Relaxed surfaces of Zn2SbNi3O8 (P4332)

Miller indices refer to the conventional cell with roughly a = 8.4 Å. A slab's termination, or an adsorbate's site, needn't be the most stable one. Unless it was free, the lattice is the bulk crystal's, which may come from another functional.

A (100) slab with O added as an adsorbate (Ni12O33Sb4Zn8, net moment 4 μB), relaxed in r2SCAN with the first 29 atoms held:
57
Lattice="8.3579 0 0 0 8.3639 0 0 0 22.777" pbc="T T F"
O 5.535 1.216 6.754
O 3.375 3.176 6.837
O 5.186 5.129 6.806
O 0.932 0.882 6.901
O 2.902 7.182 6.941
O 7.542 7.558 6.858
Ni 7.442 1.039 7.036
O 7.257 2.946 7.047
Ni 3.144 5.202 6.973
Ni 1.02 7.398 7.028
Zn 4.378 8.198 6.97
Sb 5.305 3.219 7.095
O 1.111 5.483 7.077
Zn 2.08 2.064 7.927
Zn 6.42 6.325 7.898
O 5.124 7.416 8.887
O 7.25 1.117 9.008
O 5.313 3.07 9.029
Sb 1.038 5.217 9.042
O 3.028 5.261 8.989
O 1.104 7.212 9.047
O 1.018 3.237 9.118
O 7.416 5.129 9.108
Ni 3.121 7.289 9.087
O 3.216 0.988 9.213
Ni 5.324 1.021 9.185
Ni 7.36 3.063 9.177
Zn 8.347 0.041 10.102
Zn 4.19 4.223 10.175
O 0.901 5.189 11.084
Ni 5.229 7.268 11.133
O 3.194 7.42 11.146
Sb 3.155 1.042 11.226
O 5.133 0.964 11.157
Ni 1.037 3.126 11.204
O 3.054 3.051 11.221
O 7.395 3.348 11.211
Ni 7.277 5.234 11.16
O 5.401 5.286 11.211
O 1.161 1.114 11.254
O 7.259 7.169 11.313
Zn 6.188 2.201 12.307
Zn 2.111 6.303 12.377
O 3.075 1.306 13.183
Ni 3.187 3.217 13.231
Ni 5.127 5.201 13.18
O 5.281 7.091 13.183
Ni 1.046 1.023 13.267
O 7.397 1.002 13.267
O 1.296 3.018 13.339
O 5.019 3.366 13.35
O 3.277 5.067 13.32
O 7.05 5.332 13.293
O 0.851 7.392 13.397
Sb 7.232 7.425 13.385
Zn 8.333 4.147 13.623
O 7.306 7.266 15.342
